Relaxed structures: Pm-3m HoHg(110) on Ia-3 Tm2O3(110)

4 cells of HoHg(110) on 1 of Tm2O3(110), with [1-1-2] along [1-1-1]; the film is strained by +0.1% and +0.1% in the plane and +0.1% along its normal. The learned potential PET-MAD placed the film on the substrate, for up to three pairs of terminations. DFT then relaxed up to 6 Å on each side of the interface, with the rest of the substrate held and the rest of the film rigid, and the same atoms of each slab alone.

The interface (20 Hg, 20 Ho, 60 O and 40 Tm atoms), relaxed in r2SCAN+rVV10:
140
Lattice="8.9741 0 0 -2.9914 8.4608 0 0 0 44.8" pbc="T T F"
O 0.817 4.177 7.228
O 3.781 2.333 7.281
Tm 4.268 0.216 7.391
O 6.545 5.836 7.427
O 2.389 6.799 7.45
Tm 1.495 2.155 7.577
Tm 4.523 6.399 7.635
O 2.242 0.004 7.848
O 8.277 1.856 7.794
Tm -1.257 4.062 7.787
Tm 1.675 5.228 8.963
O 3.954 5.115 9.244
O 5.145 7.646 9.239
O 5.128 0.747 9.277
Tm -1.66 7.125 9.31
Tm 4.297 2.916 9.365
O 1.999 2.999 9.527
O 6.458 3.315 9.534
O -0.471 5.265 9.516
Tm 7.327 1.216 9.647
O 1.982 6.26 11.027
O -0.73 8.374 10.958
Tm 4.284 6.454 11.067
O -0.456 2.254 11.232
Tm -1.48 4.241 11.296
Tm 1.493 8.455 11.308
O 6.456 6.208 11.367
Tm 1.702 2.003 11.526
O 3.986 2.202 11.511
O 6.715 0.06 11.627
O 6.439 3.17 13.037
O 3.972 5.47 13.046
Tm -1.298 7.263 12.96
O -0.457 5.144 13.122
Tm 7.676 1.337 13.202
Tm 1.694 5.568 13.202
O 2.01 3.399 13.282
O 0.842 0.782 13.367
Tm 4.289 3.313 13.444
O 0.842 7.684 13.358
O 3.833 8.456 14.713
Tm 7.281 4.37 14.791
O -2.28 6.58 14.798
O 3.703 1.794 14.949
Tm 1.496 2.115 15.034
Tm 4.487 6.346 15.034
O -0.712 2.437 15.119
O 2.28 6.111 15.27
Tm 1.693 8.321 15.276
O 5.141 4.235 15.355
Tm 7.676 0.918 16.623
O 2.149 3.448 16.701
O -0.842 5.008 16.709
O 0.981 0.831 16.786
Tm 4.289 2.893 16.866
Tm -1.694 7.123 16.866
O 0.457 7.547 16.945
O 5.526 1.061 17.03
O 5.002 7.221 17.022
Tm 1.298 5.428 17.108
O 5.271 4.143 18.376
O 7.993 2.071 18.461
Tm 1.298 2.255 18.455
O 2.535 6.487 18.612
Tm 4.487 0 18.697
Tm -1.496 4.23 18.697
O 3.448 1.974 18.782
Tm 4.685 6.206 18.94
O -2.01 6.39 18.933
O 0.712 4.318 19.018
Tm 4.681 3.022 20.292
O 0.987 1.239 20.372
O 0.463 7.412 20.389
O 5.517 0.904 20.478
Tm 7.675 1.324 20.505
Tm 1.691 5.571 20.541
O 4.996 7.623 20.607
O 6.819 3.439 20.666
O 3.82 5.003 20.694
Tm -1.699 7.552 20.745
O 3.719 2.332 22.145
O 0.868 4.217 22.078
Tm 4.292 0.132 22.179
O 6.678 6.036 22.248
Tm 1.512 2.115 22.392
Tm 4.453 6.321 22.38
O 2.257 6.663 22.465
O 8.283 1.849 22.554
Tm -1.296 4.084 22.575
O -0.842 8.46 22.681
Tm 1.643 5.119 23.997
O 3.895 5.091 24.105
Tm -1.687 7.141 24.093
O 5.114 7.545 24.123
Tm 7.196 1.09 24.242
Tm 4.333 2.967 24.189
O 6.521 3.254 24.193
O 5.041 0.771 24.251
O -0.566 5.282 24.309
O 2.014 2.942 24.388
Ho 4.465 6.29 25.943
Ho 7.439 4.25 26.055
Ho 4.583 0.158 26.42
Ho 1.594 2.35 26.458
Hg -1.367 7.685 26.944
Hg 7.661 1.24 27.05
Hg 1.621 5.556 26.96
Hg 4.537 3.256 27.089
Hg 6.045 5.4 28.9
Hg 3.078 1.197 29.133
Hg 0.021 3.322 29.077
Hg 3.066 7.514 29.051
Ho 0.084 0.083 29.402
Ho 6.084 2.246 29.416
Ho 3.049 4.402 29.404
Ho 0.038 6.469 29.351
Ho 4.576 0.153 31.863
Hg 7.567 1.211 31.863
Ho 1.585 2.268 31.863
Hg 4.576 3.326 31.863
Ho -1.407 4.384 31.863
Hg 1.585 5.441 31.863
Ho 4.576 6.499 31.863
Hg -1.407 7.556 31.863
Ho 0.089 0.148 34.492
Hg 3.073 1.215 34.523
Ho 6.071 2.264 34.492
Hg 0.082 3.331 34.523
Ho 3.08 4.379 34.492
Hg 6.064 5.446 34.523
Ho 0.088 6.494 34.492
Hg 3.073 7.561 34.523
Ho 4.567 0.155 37.129
Hg 7.559 1.211 37.145
Ho 1.576 2.27 37.129
Hg 4.567 3.326 37.145
Ho -1.416 4.386 37.129
Hg 1.576 5.441 37.145
Ho 4.567 6.501 37.129
Hg -1.415 7.557 37.145

The strained slab of Pm-3m HoHg(110) alone (20 Hg and 20 Ho atoms), relaxed in r2SCAN+rVV10:
40
Lattice="8.9741 0 0 -2.9914 8.4608 0 0 0 24" pbc="T T F"
Ho 4.51 0.074 6.918
Ho 1.519 2.19 6.918
Ho -1.473 4.305 6.918
Ho 4.509 6.42 6.917
Hg 7.502 1.132 6.952
Hg 4.511 3.247 6.952
Hg 1.519 5.363 6.952
Hg -1.473 7.478 6.952
Ho 0.025 0.072 9.447
Hg 3.014 1.132 9.396
Ho 6.007 2.187 9.448
Hg 0.022 3.247 9.396
Ho 3.016 4.303 9.447
Hg 6.005 5.363 9.396
Ho 0.025 6.418 9.448
Hg 3.014 7.478 9.396
Ho 4.512 0.073 12
Hg 7.503 1.13 12
Ho 1.52 2.188 12
Hg 4.512 3.246 12
Ho -1.471 4.303 12
Hg 1.52 5.361 12
Ho 4.512 6.418 12
Hg -1.471 7.476 12
Ho 0.024 0.068 14.63
Ho 6.007 2.183 14.63
Ho 3.016 4.298 14.63
Ho 0.024 6.414 14.63
Hg 3.009 1.135 14.661
Hg 0.017 3.25 14.661
Hg 6 5.365 14.661
Hg 3.009 7.481 14.661
Ho 4.503 0.075 17.266
Hg 7.495 1.131 17.283
Ho 1.511 2.19 17.266
Hg 4.503 3.246 17.283
Ho -1.48 4.305 17.266
Hg 1.512 5.361 17.283
Ho 4.503 6.42 17.266
Hg -1.48 7.476 17.283

The interface (20 Hg, 20 Ho, 60 O and 40 Tm atoms), relaxed in r2SCAN+rVV10:
140
Lattice="8.9741 0 0 -2.9914 8.4608 0 0 0 44.8" pbc="T T F"
O 5.024 0.738 7.312
Tm 1.668 5.014 7.314
O 3.837 5.029 7.342
O 5.285 7.803 7.284
Tm 4.261 2.841 7.52
O -0.47 5.385 7.49
O 1.955 2.964 7.625
Tm -1.702 7.145 7.565
Tm 7.169 1.152 7.737
O 6.354 3.212 7.701
Tm 4.294 6.427 8.945
O -0.754 8.384 8.995
O 1.958 6.209 9.093
Tm -1.48 4.199 9.229
O -0.494 2.21 9.261
Tm 1.469 8.436 9.298
O 6.466 6.216 9.36
O 6.672 0.063 9.62
Tm 1.652 2.002 9.596
O 3.959 2.175 9.589
O 4.008 5.509 11.037
Tm -1.324 7.247 11.003
O 6.459 3.179 11.062
O -0.474 5.143 11.138
Tm 7.643 1.317 11.219
Tm 1.699 5.575 11.245
O 2.008 3.395 11.328
O 0.826 0.785 11.403
O 0.832 7.704 11.38
Tm 4.305 3.314 11.468
O 3.833 8.456 12.814
Tm 7.281 4.37 12.893
O -2.28 6.58 12.899
O 3.703 1.794 13.05
Tm 1.496 2.115 13.135
Tm 4.487 6.346 13.135
O -0.712 2.437 13.22
O 2.28 6.111 13.371
Tm 1.693 8.321 13.378
O 5.141 4.235 13.456
Tm 7.676 0.918 14.725
O 2.149 3.448 14.802
O -0.842 5.008 14.811
O 0.981 0.831 14.887
Tm 4.289 2.893 14.967
Tm -1.694 7.123 14.967
O 0.457 7.547 15.047
O 5.526 1.061 15.132
O 5.002 7.221 15.123
Tm 1.298 5.428 15.209
O 5.271 4.143 16.478
O 7.993 2.071 16.563
Tm 1.298 2.255 16.557
O 2.535 6.487 16.714
Tm 4.487 0 16.799
Tm -1.496 4.23 16.799
O 3.448 1.974 16.884
Tm 4.685 6.206 17.041
O -2.01 6.39 17.035
O 0.712 4.318 17.12
Tm 4.685 3.033 18.388
O 0.981 1.24 18.474
O 0.456 7.4 18.466
O 5.526 0.913 18.551
Tm 7.676 1.337 18.631
Tm 1.694 5.568 18.631
O 5.002 7.63 18.71
O 6.825 3.453 18.787
O 3.833 5.012 18.796
Tm -1.693 7.543 18.873
Tm 4.281 0.145 20.223
O 3.708 2.354 20.228
O 0.855 4.241 20.155
Tm 1.502 2.129 20.434
O 6.702 6.03 20.387
Tm 4.489 6.337 20.471
O 2.278 6.673 20.573
O 8.273 1.883 20.688
Tm -1.28 4.091 20.675
O 2.149 0.018 20.815
Tm 1.708 5.166 22.107
O 5.144 7.646 22.147
O 5.083 0.781 22.158
O 3.957 5.075 22.229
Tm 4.288 2.912 22.31
O 6.454 3.303 22.346
Tm -1.696 7.112 22.327
O 2.001 3 22.417
O -0.449 5.274 22.447
Tm 7.248 1.153 22.512
Tm 4.304 6.481 23.928
Tm -1.464 4.187 24.018
O -0.798 8.304 23.992
O -0.55 2.122 24.078
O 2.006 6.226 24.078
Tm 1.469 8.432 24.138
Tm 1.634 1.921 24.218
O 6.475 6.128 24.151
O 6.656 0.069 24.345
O 3.925 2.193 24.351
Ho -1.621 7.219 25.9
Ho 7.537 1.073 26.046
Ho 1.563 5.426 26.174
Ho 4.371 2.95 26.362
Hg 4.445 6.155 26.915
Hg 7.451 4.174 26.952
Hg 1.331 8.355 27.042
Hg 1.434 2.191 27.054
Hg 5.892 8.398 28.91
Hg 5.951 1.975 29.025
Hg 2.901 4.184 29.043
Hg -0.061 6.292 28.962
Ho 2.942 7.308 29.326
Ho 2.889 0.994 29.385
Ho -0.101 3.124 29.401
Ho 5.939 5.234 29.354
Ho 7.412 0.993 31.827
Hg 1.429 2.051 31.827
Ho 4.42 3.108 31.827
Hg 7.412 4.166 31.827
Ho 1.429 5.224 31.827
Hg 4.42 6.281 31.827
Ho -1.562 7.339 31.827
Hg 1.429 8.396 31.827
Ho 2.924 0.988 34.457
Hg 5.909 2.055 34.488
Ho -0.067 3.104 34.457
Hg 2.917 4.171 34.488
Ho 5.916 5.219 34.457
Hg -0.074 6.286 34.488
Ho 2.924 7.334 34.457
Hg 5.909 8.401 34.488
Ho 7.403 0.995 37.093
Hg 1.421 2.051 37.11
Ho 4.411 3.11 37.093
Hg 7.403 4.166 37.11
Ho 1.42 5.226 37.093
Hg 4.412 6.282 37.11
Ho -1.571 7.341 37.093
Hg 1.42 8.397 37.11
